Relaxed surfaces of Pt5Ta5Ni21Te10 (I4)

Miller indices refer to the conventional cell with roughly a = 8.6 Å, c = 19.2 Å. A slab's termination, or an adsorbate's site, needn't be the most stable one. Unless it was free, the lattice is the bulk crystal's, which may come from another functional.

A (231) slab (105 Ni, 25 Pt, 25 Ta and 50 Te atoms), relaxed in r2SCAN with the first 82 atoms held:
205
Lattice="11.4657 0 0 4.0712 26.1713 0 0 0 27.1673" pbc="T T F"
Te 7.383 6.226 11.344
Ni 6.818 8.736 11.38
Ta 6.23 11.276 11.401
Ni 5.564 13.85 11.417
Te 5.039 16.336 11.432
Ni 10.197 2.394 11.644
Ni 4.048 23.463 11.612
Pt 14.9 26.011 11.627
Te 9.206 9.509 11.815
Ni 8.694 12.005 11.846
Ta 8.057 14.544 11.867
Ni 7.429 17.098 11.887
Te 6.899 19.58 11.909
Ni 1.853 0.534 12.067
Pt 1.225 3.086 12.099
Ni 12.055 5.628 12.108
Te 11.118 12.74 12.298
Ni 10.537 15.255 12.284
Ta 9.926 17.801 12.329
Ni 9.301 20.344 12.342
Te 8.774 22.846 12.368
Ni 3.71 3.815 12.541
Pt 3.058 6.353 12.554
Ni 2.464 8.895 12.575
Te 12.986 15.992 12.743
Ni 12.406 18.501 12.774
Ta 11.785 21.041 12.788
Ni 11.161 23.597 12.796
Te 10.634 26.091 12.846
Ni 6.25 4.457 12.998
Ni 5.55 7.023 13.005
Pt 4.953 9.582 13.018
Ni 4.319 12.132 13.039
Te 3.371 19.221 13.224
Ni 8.952 0.675 13.265
Te 8.428 3.165 13.301
Ni 14.26 21.755 13.262
Ta 13.655 24.298 13.25
Ni 7.444 10.283 13.484
Pt 6.815 12.829 13.49
Ni 6.193 15.382 13.505
Ta 11.481 1.352 13.726
Ni 10.815 3.926 13.742
Te 5.24 22.474 13.668
Ni 4.675 24.983 13.705
Te 10.29 6.412 13.756
Ni 9.299 13.539 13.936
Pt 8.685 16.087 13.952
Ni 8.054 18.641 13.968
Te 7.063 25.757 14.14
Ni 2.479 2.081 14.171
Ta 1.842 4.62 14.191
Ni 1.214 7.174 14.211
Te 12.15 9.656 14.234
Ni 11.175 16.781 14.392
Pt 10.547 19.334 14.424
Ni 9.911 21.875 14.433
Te 4.903 2.816 14.623
Ni 4.322 5.331 14.609
Ta 3.711 7.877 14.654
Ni 3.086 10.42 14.667
Te 2.559 12.922 14.693
Ni 13.032 20.063 14.866
Pt 12.38 22.6 14.879
Ni 11.786 25.143 14.899
Te 6.772 6.068 15.068
Ni 6.191 8.577 15.099
Ta 5.571 11.117 15.112
Ni 4.946 13.673 15.121
Te 4.419 16.167 15.171
Ni 4.107 20.705 15.323
Ni 14.872 23.271 15.329
Pt 14.275 25.829 15.343
Ni 9.57 2.208 15.364
Te 8.622 9.297 15.548
Ni 8.045 11.831 15.587
Ta 7.44 14.374 15.575
Ni 6.808 16.923 15.59
Te 6.284 19.412 15.626
Ni 1.229 0.359 15.809
Pt 0.6 2.905 15.815
Ni 11.444 5.458 15.829
Te 8.851 19.237 6.94
Te 11.046 13.459 7.192
Te 6.452 15.635 7.335
Pt 13.686 22.905 7.524
Ni 13.165 25.343 7.6
Te 12.905 16.813 7.701
Te 3.187 20.279 7.782
Pt 4.094 26.138 7.927
Ni 10.903 2.446 8.114
Ni 4.684 23.639 8.219
Ta 8.824 14.639 8.256
Ni 8.063 17.316 8.341
Pt 1.869 3.168 8.389
Te 9.415 22.979 8.442
Ni 1.341 5.664 8.509
Ni 2.41 0.621 8.604
Ni 9.439 12.251 8.621
Ta 10.579 17.979 8.631
Ni 9.87 20.552 8.831
Te 7.241 0.079 8.904
Pt 3.713 6.521 8.855
Ni 11.303 15.32 8.915
Ni 4.198 4 9.013
Ni 3.155 9.022 9.041
Ni 7.266 24.123 8.954
Ta 12.345 21.278 9.068
Ni 13.076 18.817 9.191
Ni 11.66 23.793 9.242
Pt 5.587 9.774 9.325
Te 9.054 3.361 9.425
Ni 6.085 7.251 9.501
Ni 5.007 12.234 9.533
Ta 14.279 24.482 9.513
Ni 9.466 0.899 9.702
Pt 7.379 13.07 9.706
Ni 3.433 21.876 9.707
Te 10.965 6.571 9.825
Ni 6.872 15.702 9.847
Ni 7.996 10.572 9.902
Ta 0.617 1.519 9.967
Te 5.856 22.449 10.036
Ni 11.333 4.116 10.144
Ni 5.351 25.112 10.104
Pt 9.349 16.278 10.219
Ni 8.715 18.775 10.348
Ta 2.447 4.797 10.422
Te 12.771 9.864 10.392
Ni 9.966 13.78 10.365
Ni 3.15 2.211 10.535
Te 7.86 25.947 10.469
Ni 1.722 7.394 10.604
Ni 11.829 16.983 10.701
Pt 11.174 19.498 10.699
Ni 10.506 22.067 10.702
Te 5.554 3.004 10.813
Ta 4.313 8.064 10.887
Te 3.146 13.163 10.859
Ni 12.427 14.4 10.933
Ni 4.961 5.478 10.994
Ni 3.591 10.677 11.045
Ni 13.6 20.262 11.196
Pt 13.006 22.766 11.165
Ni 12.394 25.34 11.196
Ni 8.597 20.236 15.944
Te 10.571 12.554 15.993
Ni 9.972 15.025 15.957
Ta 9.376 17.668 16.06
Te 8.113 22.708 16.14
Ni 3.065 3.645 16.192
Pt 2.441 6.17 16.274
Ni 1.801 8.754 16.277
Ni 11.974 18.274 16.339
Ni 10.48 23.476 16.426
Ta 11.158 20.852 16.54
Te 12.317 15.809 16.58
Ni 4.9 6.899 16.681
Pt 4.328 9.421 16.746
Ni 3.757 11.94 16.683
Te 10.007 25.937 16.75
Ni 8.324 0.479 16.802
Ni 13.716 21.531 16.858
Ta 13.039 24.125 16.99
Ni 6.819 10.103 17.136
Ni 5.572 15.124 17.068
Te 14.279 19.05 17.061
Pt 6.185 12.648 17.22
Ni 4.095 24.754 17.229
Ni 10.194 3.773 17.255
Ta 10.839 1.2 17.424
Ni 9.449 10.778 17.37
Ni 7.522 18.345 17.517
Te 4.65 22.31 17.505
Ni 8.709 13.239 17.588
Ni 1.932 1.867 17.671
Ni 12.068 7.111 17.678
Pt 8.149 15.865 17.691
Ta 1.228 4.438 17.874
Ni 10.496 16.705 17.934
Ni 9.4 21.669 17.944
Ni 3.772 5.176 18.14
Ni 2.419 10.242 18.141
Pt 9.895 19.174 18.123
Te 11.502 9.489 18.177
Ta 3.072 7.718 18.29
Ni 12.343 19.858 18.348
Te 8.553 2.303 18.481
Ni 11.361 24.826 18.453
Ni 5.635 8.377 18.606
Pt 11.795 22.352 18.581
Ni 4.331 13.495 18.675
Ta 4.967 10.95 18.812
Ni 6.111 16.637 18.833
Ni 14.184 23.165 18.776
Te 10.462 5.66 18.911
Ni 7.627 11.521 18.957
Te 5.224 26.041 19.034
Ta 6.786 14.271 19.179
Te 3.078 3.168 19.465
Te 2.685 11.987 19.892
Te 4.814 6.48 20.009
Te 9.093 13.15 20.143
Te 6.834 9.676 20.388
Te 4.602 15.405 20.351

A (112) slab (63 Ni, 15 Pt, 15 Ta and 30 Te atoms), relaxed in r2SCAN with the first 54 atoms held:
123
Lattice="11.4657 0 0 0 11.9379 0 0 0 30.0134" pbc="T T F"
Te 2.213 5.969 11.73
Ni 8.335 2.984 11.967
Ni 8.335 8.953 11.967
Ni 3.983 4.179 12.103
Ni 3.983 10.137 12.106
Te 10.154 7.176 12.371
Ta 5.855 2.392 12.546
Pt 5.851 8.357 12.556
Te 1.596 9.549 12.739
Ni 7.694 0.591 13.002
Ni 7.73 6.568 12.984
Ni 3.358 1.801 13.13
Ni 3.355 7.759 13.132
Te 9.527 10.73 13.399
Pt 5.201 0 13.552
Ta 5.267 5.969 13.591
Te 0.968 1.183 13.769
Ni 7.104 4.167 14.01
Ni 7.082 10.171 14.005
Ni 2.737 5.366 14.145
Ni 2.733 11.338 14.156
Te 8.915 2.382 14.402
Pt 4.614 3.581 14.585
Ta 4.607 9.546 14.593
Te 0.348 4.785 14.786
Ni 6.466 1.767 15.015
Ni 6.48 7.77 15.034
Ni 2.122 2.984 15.17
Ni 2.122 8.953 15.17
Te 8.243 5.969 15.406
Ni 8.394 0 15.498
Ta 3.986 1.199 15.612
Pt 3.989 7.157 15.61
Te 11.186 8.358 15.815
Ni 5.854 11.346 16.019
Ni 5.854 5.369 16.06
Ni 1.493 0.603 16.185
Ni 1.5 6.569 16.177
Te 7.658 9.555 16.464
Ta 3.369 4.77 16.624
Pt 3.368 10.75 16.628
Te 10.571 0 16.826
Ni 5.227 2.984 17.063
Ni 5.227 8.953 17.063
Ni 0.875 4.168 17.202
Ni 0.875 10.148 17.199
Te 7.046 1.208 17.467
Ta 2.747 8.361 17.643
Pt 2.744 2.388 17.653
Te 9.954 3.58 17.836
Ni 4.623 0.599 18.08
Ni 4.586 6.56 18.098
Ni 0.248 1.79 18.228
Ni 0.251 7.77 18.227
Te 6.507 4.112 7.002
Te 0.128 8.699 7.335
Pt 8.935 2.373 7.572
Ta 8.987 8.19 7.657
Ni 6.46 1.829 8.2
Ni 6.398 7.695 8.178
Pt 8.249 5.86 8.332
Ni 10.695 6.498 8.296
Te 1.014 4.728 8.42
Ta 8.517 0.116 8.625
Te 4.002 7.146 8.65
Ni 10.12 10.07 8.921
Ni 10.122 4.206 9.068
Ni 5.73 5.321 9.128
Ni 5.919 11.374 9.155
Pt 7.683 9.584 9.32
Ni 0.53 2.52 9.649
Ta 7.713 3.508 9.555
Te 3.507 10.749 9.601
Te 11.383 0 10.004
Ni 9.603 1.827 10.049
Ni 9.454 7.704 9.982
Ni 5.24 2.95 10.148
Ni 5.24 8.971 10.064
Ta 7.087 7.133 10.442
Pt 7.119 1.15 10.558
Te 2.846 2.378 10.644
Ni 11.449 5.79 10.594
Ni 8.975 11.266 10.947
Ni 8.929 5.347 10.957
Ni 4.604 0.58 11.058
Ni 4.597 6.559 11.077
Pt 6.462 4.79 11.544
Ta 6.493 10.705 11.535
Te 10.776 3.553 11.58
Te 6.468 4.673 18.513
Ta 2.151 0.045 18.738
Pt 2.079 5.966 18.667
Te 9.28 7.251 18.766
Ni 3.962 4.21 19.105
Ni 4.029 10.145 19.093
Ni 11.026 5.411 19.169
Ni 11.2 11.383 19.216
Te 5.758 8.319 19.637
Pt 1.536 9.554 19.649
Ta 1.467 3.625 19.718
Ni 3.448 1.829 20.133
Ni 10.615 2.798 20.135
Ni 8.692 4.589 20.055
Ni 3.338 7.73 20.056
Ni 10.494 9.054 20.114
Ni 5.256 5.913 20.424
Te 5.183 0.038 20.54
Ta 0.697 7.202 20.639
Pt 0.972 1.159 20.824
Ni 2.832 11.264 21.023
Ni 9.722 6.655 21.086
Ni 10.042 0.528 21.224
Ni 2.61 5.525 21.188
Ta 0.331 10.722 21.604
Te 4.453 3.753 21.676
Pt 0.076 4.761 21.71
Te 7.41 5.894 21.797
Ni 2.087 3.099 21.944
Ni 2.024 8.812 22.022
Te 9.144 10.127 22.009
Te 9.32 3.109 22.101
Ni 11.053 8.401 22.519
Te 1.363 6.699 23.334

A (121) slab (63 Ni, 15 Pt, 15 Ta and 30 Te atoms), relaxed in r2SCAN with the first 46 atoms held:
123
Lattice="11.4657 0 0 -2.1436 16.4128 0 0 0 26.0195" pbc="T T F"
Ni 10.197 2.898 11.156
Ni 0.589 6.166 11.158
Ni 2.464 9.466 11.157
Ni 4.319 12.736 11.158
Ni 6.193 16.019 11.158
Pt 10.829 0.368 11.502
Pt 1.225 3.648 11.509
Pt 3.058 6.946 11.497
Pt 4.953 10.209 11.498
Pt 6.815 13.489 11.506
Ni 1.853 1.117 11.839
Ni 3.71 4.433 11.843
Ni 5.55 7.674 11.848
Ni 9.299 14.255 11.847
Ni 7.444 10.968 11.86
Ni 6.25 5.133 12.205
Te 6.563 0.619 12.696
Te 8.428 3.896 12.688
Te 10.29 7.175 12.678
Te 0.684 10.454 12.692
Te 2.559 13.752 12.683
Ni 8.952 1.427 13.005
Ni 10.815 4.712 13.016
Ni 1.214 7.994 13.021
Ni 3.086 11.272 13.012
Ni 4.946 14.556 13
Ta 0.016 2.162 13.365
Ta 1.842 5.463 13.363
Ta 3.711 8.753 13.359
Ta 5.571 12.024 13.354
Ta 7.44 15.314 13.351
Ni 2.479 2.946 13.702
Ni 4.322 6.226 13.675
Ni 6.191 9.508 13.7
Ni 8.045 12.799 13.722
Ni -1.54 16.057 13.704
Te 2.992 0.472 14.025
Te 4.903 3.738 14.045
Te 6.772 7.021 14.025
Te 8.622 10.285 14.043
Te -0.975 13.568 14.023
Ni 9.57 3.241 14.865
Ni -0.022 6.525 14.865
Ni 1.839 9.816 14.863
Ni 3.697 13.084 14.864
Ni 5.571 16.384 14.864
Ni 3.877 8.711 7.127
Ni 7.647 15.175 7.122
Ni 1.286 5.66 7.614
Ni 10.93 2.511 7.661
Pt 0.228 0.1 7.76
Pt 1.911 3.2 7.848
Pt 3.709 6.387 7.78
Pt 5.773 10.071 7.767
Pt 7.425 12.866 7.794
Te 5.686 16.289 8.109
Ni 5.955 7.561 8.236
Te 1.915 9.796 8.154
Ni -1.729 13.989 8.289
Ni 4.24 4.035 8.413
Ni 2.511 0.767 8.47
Ni 8.053 10.602 8.518
Te 3.203 13.398 8.706
Te 9.034 3.533 8.826
Te -0.525 6.81 8.796
Ni 1.067 14.642 9.027
Ni -0.162 4.413 9.442
Ni 9.451 1.161 9.514
Ni 1.687 7.71 9.512
Ta 4.241 8.468 9.544
Ta 7.993 14.995 9.54
Ta 0.611 1.825 9.64
Ta 2.434 5.099 9.625
Ni 3.528 11.067 9.556
Ta 6.102 11.729 9.629
Ni 5.381 14.281 9.553
Ni 3.177 2.551 10.145
Ni 4.963 5.888 10.074
Te 7.347 6.671 10.125
Ni 6.868 9.131 10.126
Ni 8.696 12.396 10.096
Ni -0.909 15.674 10.068
Te 5.587 3.365 10.339
Te -0.39 13.132 10.261
Te 3.819 0.123 10.44
Te 9.287 9.891 10.461
Pt 10.185 0.724 15.202
Pt 0.573 4.009 15.215
Pt 2.436 7.293 15.205
Pt 4.327 10.592 15.212
Pt 6.16 13.855 15.219
Ni 1.204 1.473 15.477
Ni 3.072 4.783 15.462
Ni 4.9 8.064 15.483
Ni 6.841 11.332 15.502
Ni 8.684 14.587 15.477
Ni 9.445 11.996 15.66
Te 5.905 0.942 16.412
Ni 0.619 8.414 16.5
Ni 8.357 1.733 16.585
Ni 10.206 5.027 16.593
Te 0.056 10.851 16.632
Ni 2.463 11.59 16.567
Ni 4.398 14.887 16.677
Ta 10.876 2.513 17.045
Ta 1.245 5.793 17.035
Ta 3.099 9.098 16.992
Ni 1.998 3.217 17.108
Ni 5.673 9.751 17.146
Ta 5.008 12.341 17.057
Ni 7.669 13.036 17.085
Ta 6.887 15.621 17.053
Ni -2.03 16.327 17.123
Ni 3.804 6.556 17.161
Te 10.512 7.141 17.96
Te 8.64 3.685 18.099
Te 2.825 13.549 18.136
Ni 7.326 0.268 18.28
Te 1.336 1.413 18.695
Te 3.149 4.723 18.722
Te 6.975 11.238 18.662
Te 4.879 8.083 18.823
Te 8.752 14.557 18.754
